Relaxed structures from a DFT study of one Cl2 molecule on free-standing graphene with a six-atom hole (one ring) whose 6 rim atoms are replaced by N

They can include metastable forms, forms that only their symmetry keeps from distorting, and reference structures, such as a clean host or a free molecule. Many lattices were held, and may come from another functional. Learned potentials proposed many of the starting structures, and made any amorphous part.

A sheet (60 C, 2 Cl and 6 N atoms), relaxed in r2SCAN+rVV10:
68
Lattice="14.7365 0 0 -7.3683 12.7622 0 0 0 14" pbc="T T F"
C 3.6 0.712 5.485
C 6.113 0.675 5.499
C 8.585 0.675 5.497
C 11.098 0.711 5.477
N 2.443 1.391 5.477
C 4.869 1.38 5.499
C 7.349 1.379 5.501
C 9.829 1.38 5.494
N 12.255 1.39 5.467
C 2.437 2.731 5.503
C 12.262 2.731 5.497
N -0.019 2.807 5.535
C 4.88 2.797 5.504
C 7.349 2.806 5.504
C 9.818 2.796 5.5
C -1.187 3.471 5.514
C 1.149 3.472 5.517
C 3.649 3.497 5.508
C 6.12 3.513 5.506
C 8.578 3.513 5.504
C 11.049 3.496 5.504
C -1.24 4.905 5.506
C 1.202 4.906 5.508
C 3.66 4.926 5.509
C 6.122 4.931 5.507
C 8.576 4.931 5.506
C 11.038 4.926 5.506
C -2.473 5.631 5.503
C -0.019 5.623 5.508
C 2.435 5.632 5.505
C 4.888 5.645 5.507
C 7.349 5.643 5.506
C 9.811 5.645 5.506
C -2.481 7.054 5.502
C -0.019 7.055 5.504
C 2.443 7.055 5.502
C 4.896 7.067 5.502
C 7.349 7.076 5.502
C 9.802 7.067 5.502
C -3.709 7.773 5.5
C -1.247 7.767 5.501
C 1.208 7.767 5.501
C 3.671 7.774 5.5
C 6.128 7.793 5.498
C 8.57 7.793 5.498
C -3.721 9.204 5.495
C -1.249 9.186 5.498
C 1.21 9.186 5.497
C 3.682 9.204 5.493
C 6.184 9.227 5.485
C 8.514 9.227 5.487
C -2.49 9.902 5.495
C -0.02 9.893 5.497
C 2.451 9.902 5.493
N 7.349 9.892 5.476
C -4.935 9.97 5.486
C 4.897 9.97 5.483
N -4.929 11.312 5.475
C -2.5 11.319 5.492
C -0.019 11.319 5.496
C 2.461 11.319 5.488
N 4.89 11.311 5.47
C -3.769 11.988 5.482
C -1.255 12.023 5.496
C 1.217 12.023 5.494
C 3.731 11.987 5.476
Cl -0.019 0.426 7.191
Cl 7.289 11.704 8.533

A sheet (60 C, 2 Cl and 6 N atoms), relaxed in r2SCAN+rVV10:
68
Lattice="14.7365 0 0 -7.3683 12.7622 0 0 0 14" pbc="T T F"
C 3.62 0.742 5.483
C 6.135 0.705 5.5
C 8.608 0.704 5.503
C 11.122 0.738 5.511
N 2.461 1.419 5.469
C 4.89 1.41 5.493
C 7.372 1.409 5.502
C 9.854 1.409 5.504
N 12.282 1.417 5.53
N 0.003 2.842 5.464
C 2.455 2.76 5.475
C 4.901 2.826 5.493
C 7.372 2.835 5.501
C 9.843 2.825 5.505
C 12.29 2.761 5.51
C -1.162 3.506 5.495
C 1.169 3.504 5.476
C 3.67 3.525 5.488
C 6.142 3.542 5.497
C 8.602 3.541 5.503
C 11.075 3.524 5.504
C -1.219 4.939 5.505
C 1.224 4.938 5.495
C 3.681 4.955 5.493
C 6.145 4.96 5.496
C 8.599 4.96 5.501
C 11.062 4.955 5.503
C -2.451 5.663 5.507
C 0.003 5.655 5.501
C 2.457 5.662 5.497
C 4.909 5.673 5.494
C 7.372 5.672 5.497
C 9.834 5.673 5.501
C -2.46 7.086 5.508
C 0.002 7.087 5.506
C 2.464 7.085 5.501
C 4.917 7.096 5.493
C 7.371 7.104 5.493
C 9.825 7.096 5.5
C -3.688 7.804 5.503
C -1.225 7.799 5.509
C 1.229 7.798 5.505
C 3.692 7.803 5.497
C 6.15 7.821 5.488
C 8.592 7.822 5.494
C -3.7 9.234 5.5
C -1.228 9.217 5.509
C 1.232 9.216 5.506
C 3.704 9.232 5.495
C 6.205 9.255 5.476
C 8.536 9.256 5.483
C -2.469 9.933 5.504
C 0.002 9.923 5.509
C 2.472 9.931 5.502
N 7.37 9.921 5.47
C -4.914 10 5.487
C 4.918 9.997 5.477
N -4.908 11.341 5.477
C -2.479 11.349 5.5
C 0.002 11.349 5.508
C 2.481 11.348 5.505
N 4.908 11.338 5.466
C -3.749 12.017 5.487
C 3.751 12.015 5.496
C -1.235 12.053 5.503
C 1.238 12.053 5.508
Cl 14.329 0.239 7.175
Cl -6.503 12.266 8.536

A sheet (60 C, 2 Cl and 6 N atoms), relaxed in r2SCAN+rVV10:
68
Lattice="14.7365 0 0 -7.3683 12.7622 0 0 0 14" pbc="T T F"
Cl 0.002 -0.001 6.024
C 3.628 0.743 7.002
C 6.136 0.706 6.999
C 8.604 0.706 6.997
C 11.112 0.743 6.997
N 2.474 1.427 7.003
C 4.894 1.412 7
C 7.37 1.411 6.998
C 9.845 1.412 6.997
N 12.266 1.426 6.997
C 2.459 2.767 7.001
C 4.902 2.828 6.999
C 7.37 2.836 6.998
C 9.838 2.828 6.997
C 12.281 2.767 6.997
N 0.002 2.854 6.999
C -1.167 3.512 6.998
C 1.17 3.511 6.999
C 3.672 3.53 6.999
C 6.141 3.543 6.998
C 8.599 3.543 6.997
C 11.068 3.53 6.997
C -1.221 4.942 6.998
C 1.224 4.943 6.998
C 3.681 4.958 6.998
C 6.143 4.961 6.998
C 8.597 4.961 6.998
C 11.059 4.958 6.997
C -2.453 5.665 6.997
C 0.001 5.658 6.998
C 2.456 5.665 6.998
C 4.908 5.674 6.998
C 7.37 5.672 6.998
C 9.831 5.674 6.998
C -2.46 7.086 6.998
C 0.001 7.088 6.997
C 2.463 7.086 6.998
C 4.915 7.095 6.998
C 7.37 7.102 6.999
C 9.825 7.095 6.999
C -3.687 7.802 6.999
C -1.225 7.799 6.998
C 1.228 7.799 6.997
C 3.69 7.802 6.998
C 6.147 7.817 6.999
C 8.592 7.818 7
C -3.697 9.231 7.001
C -1.227 9.217 6.998
C 1.23 9.217 6.997
C 3.7 9.23 6.998
C 6.201 9.249 7.001
C 8.539 9.249 7.002
C -2.466 9.932 7
C 0.001 9.924 6.998
C 2.469 9.932 6.998
N 7.369 9.906 7.003
C -4.91 9.993 7.003
C 4.912 9.993 6.999
N -4.895 11.334 7.004
C -2.474 11.348 7.001
C 0.001 11.349 6.998
C 2.477 11.348 6.998
N 4.897 11.333 6.999
C -3.741 12.017 7.003
C 3.743 12.017 6.998
C -1.232 12.054 6.999
C 1.235 12.054 6.998
Cl -0.001 -0.001 7.976

A sheet (60 C, 2 Cl and 6 N atoms), relaxed in r2SCAN+rVV10:
68
Lattice="14.7365 0 0 -7.3683 12.7622 0 0 0 14" pbc="T T F"
Cl 7.267 11.747 5.455
Cl -0.002 0.456 6.808
C 3.619 0.744 8.533
C 6.132 0.707 8.517
C 8.604 0.707 8.517
C 11.117 0.744 8.535
N 2.462 1.423 8.541
C 4.888 1.412 8.519
C 7.368 1.412 8.515
C 9.848 1.413 8.519
N 12.274 1.422 8.545
N 0 2.839 8.48
C 2.455 2.763 8.515
C 4.899 2.829 8.514
C 7.368 2.838 8.512
C 9.837 2.829 8.513
C 12.281 2.763 8.516
C -1.168 3.503 8.501
C 1.168 3.504 8.5
C 3.668 3.529 8.51
C 6.139 3.545 8.511
C 8.597 3.545 8.511
C 11.068 3.528 8.509
C -1.221 4.937 8.509
C 1.221 4.938 8.51
C 3.679 4.958 8.509
C 6.141 4.964 8.51
C 8.595 4.963 8.509
C 11.057 4.958 8.508
C -2.454 5.663 8.511
C 0 5.655 8.509
C 2.454 5.664 8.512
C 4.907 5.677 8.51
C 7.368 5.675 8.51
C 9.83 5.677 8.509
C -2.462 7.086 8.514
C 0 7.087 8.512
C 2.462 7.087 8.514
C 4.915 7.099 8.514
C 7.368 7.108 8.514
C 9.822 7.099 8.513
C -3.69 7.806 8.515
C -1.227 7.799 8.514
C 1.227 7.799 8.514
C 3.69 7.806 8.516
C 6.147 7.825 8.517
C 8.589 7.825 8.517
C -3.702 9.236 8.521
C -1.23 9.218 8.517
C 1.23 9.218 8.518
C 3.702 9.236 8.521
C 6.203 9.259 8.528
C 8.533 9.259 8.528
C -2.47 9.935 8.521
C 0 9.925 8.518
C 2.47 9.934 8.521
N 7.368 9.924 8.537
C -4.916 10.002 8.53
C 4.916 10.002 8.53
N -4.909 11.343 8.541
N 4.909 11.343 8.541
C -2.481 11.351 8.524
C 0 11.351 8.52
C 2.48 11.351 8.525
C -3.751 12.019 8.535
C 3.75 12.019 8.536
C -1.236 12.056 8.52
C 1.236 12.056 8.521
